Relaxed crystal structures

Sc5P2S4 (C2/m), relaxed in r2SCAN:
{"group": "C2/m", "cell": {"a": 11.741, "b": 5.242, "c": 7.417, "beta": 108.32}, "sites": [["Sc", "2a", 0, 0, 0], ["Sc", "4i", 0.338, 0, 0.6609], ["Sc", "4i", 0.3403, 0, 0.1774], ["P", "2b", 0, 0.5, 0], ["P", "2d", 0, 0.5, 0.5], ["S", "4i", 0.1706, 0, 0.3306], ["S", "4i", 0.172, 0, 0.8436]]}
